Relaxed structures: amorphous Ti61Zr39 oxide

A learned potential made each cell by melting and quenching, and DFT then relaxed it at 0 K.

A cell of the glass, with its volume free (O66Ti20Zr13), relaxed in r2SCAN+rVV10:
99
Lattice="10.4881 0 0 0 10.4881 0 0 0 10.4881" pbc="T T T"
Zr 3.822 9.038 -0.001
O 9.295 1.754 0.091
Ti 4.704 4.141 0.128
O 7.8 7.172 0.133
O 5.695 10.157 0.053
O 1.836 1.851 0.199
O 9.894 8.956 0.336
O 1.796 9.424 0.385
Zr 9.577 5.932 0.503
O 1.146 6.684 0.614
Ti 9.12 0.147 1.065
O 5.799 5.134 1.176
Ti 6.215 6.885 1.18
Ti 8.626 3.087 1.39
Ti 1.973 0.647 1.465
Zr 5.729 1.026 1.607
O 6.895 2.622 1.605
O 3.399 4.058 1.643
O 3.64 10.388 1.62
Zr 2.746 6.029 1.696
O 4.27 7.495 1.799
Ti 0.527 8.317 1.8
O 9.604 4.546 1.917
O 7.584 10.261 1.957
O 9.748 7.22 2.242
O 0.353 10.26 2.236
O 9.206 1.688 2.471
O 6.966 7.53 2.652
O 2.01 7.845 2.846
O 1.723 1.857 2.966
O 4.515 1.999 2.989
O 5.451 10.132 3.216
O 1.834 5.234 3.356
Zr 3.01 3.454 3.621
Zr 3.798 8.589 3.673
Zr 7.22 9.137 3.79
Zr 10.486 1.2 3.896
O 4.679 4.662 3.955
O 7.732 4.27 4.121
O 9.054 10.114 4.253
Ti 4.782 1.009 4.509
O 3.176 10.28 4.557
O 5.451 8.089 4.675
O 10.12 2.836 4.946
Ti 6.048 4.347 5
O 6.007 2.369 5.055
Zr 1.331 6.085 5.212
O 3.382 2.066 5.279
O 2.838 7.471 5.262
Ti 8.881 3.989 5.447
O 6.232 0.012 5.519
O 0.703 0.176 5.558
O 2.322 4.24 5.587
O 10.478 7.84 5.661
O 7.934 8.397 5.721
O 9.903 5.457 5.936
Ti 9.697 9.47 5.908
O 6.713 5.889 5.971
Ti 2.424 0.159 6.383
Ti 6.759 1.537 6.636
O 7.569 3.296 6.609
Zr 5.962 8.599 6.584
O 8.493 0.683 6.746
O 4.873 4.36 6.677
O 3.98 9.412 6.736
Ti 3.329 3.273 6.815
O 1.872 6.232 7.245
Zr 9.014 6.971 7.176
Ti 3.017 7.842 7.183
O 1.645 9.235 7.315
O 2.151 1.696 7.412
O 4.932 1.759 7.385
O 4.714 7.051 7.462
Ti 5.975 5.657 7.63
O 9.429 9.024 7.788
O 8.068 5.327 8.001
O 7.125 7.56 8.042
O 6.215 9.921 8.153
O 9.562 2.748 8.253
O 2.492 3.94 8.364
Ti 8.935 0.825 8.548
O 7.147 1.839 8.644
Ti 7.901 3.643 8.694
O 10.358 6.882 8.839
O 0.249 0.493 8.871
Ti 5.122 0.923 9.02
Zr 0.993 2.544 9.017
O 5.889 4.399 9.07
Ti 1.787 5.719 9.088
O 2.57 7.764 9.116
Zr 0.643 8.874 9.142
O 3.599 10.484 9.124
Ti 6.986 8.74 9.53
O 0.567 4.539 9.807
O 8.145 10.191 9.863
O 5.456 7.77 10.103
O 3.406 5.508 10.164
O 8.357 4.272 10.323
O 4.834 2.207 10.43

A cell of the glass, with its volume free (O66Ti20Zr13), relaxed in r2SCAN+rVV10:
99
Lattice="10.5786 0 0 0 10.5786 0 0 0 10.5786" pbc="T T T"
O 6.786 4.112 0.005
O 2.303 7.678 0.239
O 9.505 4.652 0.453
O 7.698 6.61 0.489
O 9.953 10.166 0.511
Ti 0.89 8.83 0.69
Ti 6.582 2.449 0.863
O 4.822 2.297 0.961
Zr 3.708 0.617 1.052
O 4.828 5.427 1.054
O 1.821 10.414 1.142
O 10.235 1.856 1.364
Ti 6.694 9.006 1.447
Ti 0.157 3.642 1.473
Zr 9.679 6.518 1.463
Ti 6.482 5.552 1.597
Zr 2.908 5.162 1.674
O 0.905 5.531 1.669
O 7.641 1.24 1.842
O 2.029 3.204 1.908
Ti 9.164 0.291 2.03
O 5.444 10.311 1.999
O 5.861 7.535 2.076
O 8.241 9.168 2.218
O 6.8 3.759 2.387
O 0.362 8.187 2.452
O 3.164 6.835 2.8
O 8.388 6.297 2.984
O 3.564 1.18 3.077
O 9.919 3.913 3.068
O 3.63 4.289 3.513
Ti 2.69 2.641 3.604
O 5.976 5.694 3.625
Ti 4.682 7.19 3.551
O 9.964 10.573 3.679
Ti 5.471 0.251 3.918
O 4.461 8.998 4.024
Ti 6.394 3.959 4.198
Ti 0.173 9.002 4.163
O 5.859 2.108 4.428
O 1.027 2.299 4.42
O 1.739 9.995 4.573
O 6.867 10.107 4.722
Ti 8.276 6.375 4.764
O 9.182 8.088 4.789
O 8.017 4.358 4.926
Zr 10.163 3.844 4.978
O 1.479 4.993 5.087
O 4.15 6.648 5.333
O 4.26 0.426 5.422
Ti 3.439 4.85 5.464
Ti 3.381 9.41 5.51
O 3.174 2.922 5.569
O 6.969 7.299 5.67
O 5.267 4.348 5.811
O 9.806 5.754 5.809
Zr 0.912 0.925 5.94
O 0.993 7.817 5.859
O 9.704 2.179 6.153
Zr 8.03 9.156 6.188
O 10.158 10.021 6.24
Zr 4.932 2.218 6.381
Ti 0.956 6.078 6.547
O 4.284 8.756 6.911
O 2.117 10.004 6.989
O 6.793 2.631 7.095
Zr 5.331 7.049 7.092
O 2.876 5.314 7.219
O 7.558 0.235 7.348
O 1.844 1.735 7.641
Ti 8.552 1.811 7.58
Ti 0.533 8.85 7.623
O 0.626 4.376 7.698
O 4.588 0.769 7.836
O 6.724 8.507 7.827
O 9.322 8.464 7.876
O 4.451 3.383 8.229
O 6.713 5.905 8.242
O 1.304 7.197 8.194
O 8.503 3.474 8.541
Ti 2.988 0.193 8.586
Zr 2.376 3.542 8.564
Zr 6.4 3.958 8.641
O 9.761 1.137 8.711
O 9.375 6.004 8.698
O 4.395 7.041 8.901
Zr 6.141 10.394 8.87
Ti 9.916 4.405 9.142
Zr 8.049 7.406 9.197
O 1.234 9.772 9.227
Ti 2.739 6.721 9.352
O 6.736 1.55 9.709
O 2.668 1.512 9.928
O 4.24 10.057 9.908
O 0.722 3.205 9.985
O 2.656 5.006 10.054
Zr 0.514 1.085 10.208
O 7.066 9.159 10.232
O 10.054 7.753 10.537

A cell of the glass, with its volume free (O68Ti21Zr13), relaxed in r2SCAN+rVV10:
102
Lattice="10.5523 0 0 0 10.5523 0 0 0 10.5523" pbc="T T T"
O 8.508 2.172 0.01
Ti 3.529 4.846 0.01
O 8.485 4.77 0.049
O 4.165 2.94 0.081
O 5.478 9.069 0.14
Ti 6.323 0.03 0.228
O 0.529 1.447 0.43
O 4.171 6.771 0.357
Ti 1.325 10.245 0.706
O 2.017 5.776 0.873
O 7.372 7.017 0.898
O 2.501 8.811 0.999
O 5.188 4.817 1.119
Zr 8.981 8.533 1.124
O 10.131 6.726 1.178
O 5.456 1.163 1.608
Ti 1.397 2.566 1.634
O 10.498 3.908 1.563
Ti 5.757 6.632 1.55
Ti 8.718 3.133 1.667
O 7.54 10.046 1.677
O 2.531 0.849 1.82
Ti 4.995 3.08 1.801
O 2.988 3.483 2.144
Zr 2.786 7.195 2.112
O 0.046 9.7 2.058
O 6.897 3.035 2.242
O 8.915 1.606 2.622
O 4.774 7.743 2.667
O 8.771 7.726 3.047
Zr 6.909 0.911 3.164
O 6.347 5.837 3.202
Zr 10.097 6.002 3.166
O 0.756 2.067 3.336
O 8.651 4.435 3.286
O 1.233 7.304 3.432
Ti 3.294 0.629 3.548
O 5.031 3.607 3.635
O 3.484 5.849 3.622
Zr 10.249 0.28 3.74
Ti 2.937 4.185 4.006
Ti 6.861 4.184 4.019
O 5.056 0.177 4.092
O 1.08 4.527 4.066
O 1.899 10.241 4.145
O 8.154 10.333 4.372
O 3.158 2.195 4.466
Zr 5.088 6.717 4.682
O 7.201 2.236 4.891
Zr 8.418 8.28 4.976
O 10.274 9.202 5.006
O 9.528 6.506 5.061
O 3.675 8.334 5.141
Ti 0.295 3.074 5.166
O 6.341 8.201 5.175
Zr 1.591 8.409 5.248
O 9.819 1.496 5.417
O 6.47 5.122 5.569
O 3.235 4.337 5.827
O 9.803 4.116 6.1
Zr 5.004 9.647 6.106
Ti 8.113 1.228 6.195
Ti 3.484 2.54 6.354
O 1.357 6.712 6.357
O 3.586 0.579 6.454
O 1.482 2.626 6.481
O 4.483 6.338 6.693
O 6.945 10.293 6.775
Zr 9.98 5.914 7.006
O 8.574 7.785 7.03
O 1.566 9.429 7.024
O 5.125 3.003 7.077
Ti 2.753 5.992 7.454
Zr 5.892 5.058 7.593
O 8.198 2.187 7.716
O 9.356 10.39 7.663
Ti 2.169 0.267 7.852
O 4.586 9.03 7.917
O 1.255 4.876 7.959
O 8.045 5.056 7.952
Ti 8.067 9.304 8.069
O 3.033 2.205 8.277
O 0.635 1.236 8.422
Ti 1.251 3.071 8.493
O 3.933 4.831 8.772
O 2.6 7.154 8.758
O 6.257 6.546 8.931
Ti 4.833 2.478 8.98
O 9.908 6.364 9.013
Ti 8.18 3.469 9.104
O 10.117 3.498 9.105
O 6.33 3.639 9.204
O 5.408 0.89 9.349
Ti 9.606 0.787 9.503
O 7.827 0.007 9.578
Ti 7.93 6.41 9.597
O 2.491 10.195 9.557
O 8.359 8.21 9.661
Zr 3.785 8.53 9.667
O 1.835 3.69 10.234
O 10.279 9.791 10.215
Zr 0.207 5.189 10.408

A cell of the glass, with its volume free (O66Ti20Zr13), relaxed in r2SCAN+rVV10:
99
Lattice="10.3958 0 0 0 10.3958 0 0 0 10.3958" pbc="T T T"
O 0.884 3.373 0.033
O 3.675 0.275 0.111
Ti 4.417 2.058 0.188
O 7.767 0.74 0.43
O 5.996 3.16 0.451
Zr 9.955 1.799 0.575
O 9.096 5.858 0.643
O 6.144 5.918 0.856
O 8.802 8.425 0.869
O 2.975 5.633 1.036
O 0.794 7.503 0.95
Ti 7.668 4.775 1.079
O 8.581 3.165 1.234
O 6.105 9.364 1.356
O 0.125 10.353 1.368
O 3.427 3.019 1.489
O 3.38 8.132 1.634
Ti 4.352 9.743 1.647
Zr 1.727 4.093 1.731
O 4.947 1.19 2.01
Zr 4.583 6.344 2.112
O 0.505 2.514 2.342
Zr 9.741 7.225 2.345
Zr 6.989 0.801 2.449
O 0.229 5.146 2.668
O 7.89 4.943 2.92
O 8.862 1.32 3.067
O 5.062 4.755 3.179
O 0.908 8.651 3.177
O 6.478 2.636 3.286
Zr 4.358 2.805 3.339
Zr 9.258 3.409 3.349
Ti 10.138 10.242 3.316
O 8.903 8.964 3.366
O 3.714 9.784 3.491
O 2.492 6.438 3.575
Ti 2.588 8.274 3.586
O 5.082 7.524 3.68
O 2.331 3.875 3.861
O 6.639 10.35 4.209
O 9.811 6.534 4.393
O 3.317 1.62 4.542
Ti 6.537 4.229 4.491
Ti 1.153 5.449 4.486
O 0.625 0.743 4.688
O 0.119 3.882 5.048
O 6.948 5.918 5.139
O 8.098 3.411 5.152
Zr 1.569 2.379 5.386
O 5.142 3.492 5.412
Ti 5.612 7.213 5.393
O 2.365 8.672 5.481
O 4.164 6.089 5.738
Zr 3.666 10.329 5.707
Ti 8.652 6.969 5.777
O 7.381 8.281 5.771
Ti 6.814 10.129 5.937
O 5.128 8.933 6.14
O 1.462 6.172 6.165
O 5.409 0.967 6.352
O 9.928 8.081 6.466
O 8.402 0.444 6.674
O 2.751 1.37 6.913
O 2.545 3.811 6.87
Ti 1.237 8.102 6.944
O 0.184 2.264 7.089
Zr 8.852 3.56 7.104
Ti 3.163 5.622 7.111
O 8.607 5.686 7.129
Zr 4.637 2.693 7.294
O 5.731 7.004 7.48
O 0.989 9.926 7.494
O 6.898 3.064 7.57
Ti 9.835 0.589 7.787
O 2.842 7.372 7.903
O 3.634 9.806 7.871
O 4.706 4.641 8.125
Ti 4.869 8.48 8.208
O 10.213 4.501 8.409
Ti 1.44 3.682 8.629
Ti 2.435 0.44 8.838
O 6.283 9.424 8.828
O 8.877 2.113 8.923
O 0.268 7.286 8.909
O 5.468 1.676 8.992
O 2.24 5.214 9.004
Zr 6.013 5.887 9.108
Ti 9.206 6.165 9.073
O 9.157 9.703 9.146
O 3.071 2.365 9.17
O 7.724 7.206 9.197
O 0.719 0.969 9.437
Ti 7.08 2.547 9.389
O 7.611 4.546 9.446
O 4.549 7.368 9.748
O 1.916 9.119 9.791
Zr 2.405 7.088 10.032
Ti 7.575 9.298 10.157
Ti 0.145 9.062 10.345

A cell of the glass, with its volume free (O66Ti20Zr13), relaxed in r2SCAN+rVV10:
99
Lattice="10.5267 0 0 0 10.5267 0 0 0 10.5267" pbc="T T T"
O 4.428 2.709 0.141
O 9.005 8.191 0.216
O 5.52 9.817 0.203
O 2.657 0.814 0.333
Zr 0.531 0.601 0.373
O 1.182 9.063 0.402
O 9.74 4.239 0.718
O 3.762 5.961 0.78
O 6.764 2.45 1.111
O 9.515 1.501 1.299
O 1.343 2.455 1.371
Zr 7.788 4.624 1.407
O 5.866 7.548 1.495
O 7.416 10.274 1.638
O 3.498 9.203 1.763
Ti 4.972 3.119 1.908
Ti 7.961 1.372 2.134
O 5.816 4.812 2.238
O 8.36 6.278 2.225
O 4.633 1.054 2.328
Ti 2.68 1.421 2.286
Ti 0.02 3.403 2.263
Ti 4.611 6.49 2.331
Zr 5.618 9.382 2.346
O 1.165 0.171 2.51
Zr 1.558 8.592 2.479
O 3.322 3.217 2.56
O 2.62 6.902 2.842
O 0.953 4.756 2.94
O 8.627 3.442 2.956
O 10.306 7.873 3.381
Ti 8.437 7.162 3.747
O 4.823 7.973 3.712
O 7.564 8.707 3.661
O 0.165 2.341 3.867
O 5.606 2.846 3.866
O 8.11 1.169 3.977
Ti 2.272 5.417 4.013
O 4.238 5.409 4.005
O 2.852 1.169 4.163
Ti 4.686 1.327 4.335
O 5.708 10.31 4.383
O 1.663 9.213 4.557
Ti 5.811 4.664 4.708
O 6.968 6.056 4.659
Zr 0.808 0.712 4.878
Ti 9.081 2.981 4.897
O 1.344 6.546 5.216
Zr 7.772 10.183 5.235
Ti 0.275 8.199 5.266
O 9.859 4.519 5.392
O 9.784 9.835 5.374
O 2.406 4.266 5.493
Ti 5.071 8.42 5.458
O 7.347 3.424 5.612
O 9.202 7.142 5.582
O 4.766 1.506 6.21
O 9.767 1.766 6.16
O 6.767 8.57 6.224
O 4.934 4.09 6.292
O 4.339 7.084 6.344
O 3.851 9.564 6.342
O 1.785 0.967 6.543
Ti 0.401 5.42 6.58
O 7.361 0.979 6.793
Ti 6.205 2.582 6.804
Ti 3.138 4.311 7.159
Zr 7.885 7.046 7.154
O 0.727 8.159 7.18
Ti 3.325 0.603 7.355
Zr 2.773 8.006 7.352
O 0.91 3.979 7.531
O 6.866 5.389 7.516
O 2.244 5.971 7.614
O 9.705 5.904 7.991
Zr 9.101 1.257 8.109
O 3.166 2.616 8.053
O 8.625 8.59 8.245
O 2.449 9.847 8.449
O 6.192 2.733 8.6
O 8.976 3.045 8.737
O 4.198 5.074 8.744
O 4.522 0.603 8.952
Ti 5.928 5.72 8.981
O 6.416 7.51 8.952
O 10.131 10.372 9.234
Zr 10.444 4.313 9.307
O 3.471 7.714 9.265
Zr 10.409 8.219 9.343
O 7.473 0.517 9.413
O 0.825 2.078 9.436
Ti 2.617 2.561 9.813
Ti 2.761 5.972 9.802
Ti 5.89 1.498 9.865
O 0.956 6.512 9.903
O 1.979 4.242 10.019
Zr 7.389 9.009 9.998
O 7.015 5.03 10.192
Zr 3.565 9.563 10.236

A cell of the glass, with its volume free (O68Ti21Zr13), relaxed in r2SCAN+rVV10:
102
Lattice="10.6562 0 0 0 10.6562 0 0 0 10.6562" pbc="T T T"
Ti 8.784 2.345 0.338
O 1.007 9.439 0.266
O 6.835 10.061 0.354
Zr 6.946 5.713 0.534
O 10.15 1.253 0.571
Ti 3.262 5.412 0.591
O 6.027 3.023 0.683
O 9.89 3.833 0.905
O 9.067 6.113 0.861
Ti 6.156 1.129 1.024
Zr 1.191 2.831 1.172
O 2.041 1.055 1.399
O 5.043 5.286 1.416
Ti 0.114 7.977 1.48
Ti 6.268 8.679 1.468
Zr 2.772 9.925 1.623
O 3.057 3.554 1.669
O 9.444 9.129 1.735
O 7.906 1.461 1.851
O 2.415 6.162 1.908
Ti 4.787 3.34 2.094
O 4.56 8.842 2.082
O 7.547 4.608 2.228
O 6.964 7.165 2.196
O 4.988 1.51 2.359
Ti 9.386 5.066 2.455
O 1.564 8.577 2.579
O 0.206 3.706 3.002
O 10.61 6.617 2.98
O 6.757 9.768 2.981
Zr 8.723 10.527 2.986
O 10.231 1.075 3.562
Zr 6.202 5.877 3.641
O 4.337 6.853 3.742
O 3.494 10.42 3.724
O 5.124 4.034 3.762
Zr 2.217 6.774 3.825
O 8.619 5.618 4.128
Zr 4.788 8.811 4.225
O 9.023 8.545 4.262
O 2.135 2.144 4.407
Ti 0.378 2.472 4.403
O 2.409 5.037 4.715
Ti 9.662 6.914 4.811
O 6.449 7.66 4.755
O 8.285 0.051 5.143
Ti 3.325 0.967 5.053
O 7.129 2.508 5.111
O 2.882 8.292 5.231
Ti 5.722 3.518 5.504
Ti 7.62 8.814 5.506
O 4.829 1.795 5.584
O 6.327 5.281 5.57
O 0.727 6.753 5.616
O 5.948 9.927 5.645
O 0.148 3.93 5.659
Ti 6.697 0.998 6.12
O 10.646 1.602 6.2
Ti 1.455 5.04 6.238
O 0.278 9.568 6.177
O 8.551 7.184 6.374
O 3.006 10.572 6.519
Ti 9.652 0.15 6.595
O 8.499 4.278 6.714
Ti 1.955 8.968 6.697
O 8.214 1.393 7.271
O 2.883 4.46 7.254
O 8.245 9.395 7.262
Zr 9.737 3.078 7.42
O 5.875 3.669 7.373
Zr 7.147 5.433 7.537
O 5.645 6.811 7.801
O 5.871 0.936 7.851
O 3.237 8.394 8.036
O 0.554 4.499 8.131
Ti 9.396 7.947 8.165
O 0.68 8.004 8.154
O 3.567 2.086 8.331
O 9.921 0.288 8.581
Zr 3.963 0.016 8.66
O 8.928 6.238 8.72
O 5.633 9.356 8.714
O 1.836 10.285 8.685
Ti 2.519 3.547 8.792
Ti 4.835 7.701 9.042
Zr 7.449 10.383 9.001
Zr 5.52 2.808 9.189
O 9.213 3.375 9.363
O 6.767 4.7 9.475
Ti 1.922 8.263 9.623
O 8.713 8.764 9.557
O 1.285 2.161 9.669
Ti 0.607 0.429 9.775
O 3.993 4.108 9.773
O 7.415 1.605 9.91
Zr 10.307 5.166 9.926
O 3.251 6.824 9.983
O 4.844 1.026 10.267
O 3.464 9.382 10.382
O 1.596 4.5 10.518
O 0.614 7.046 10.535
O 6 7.437 10.54
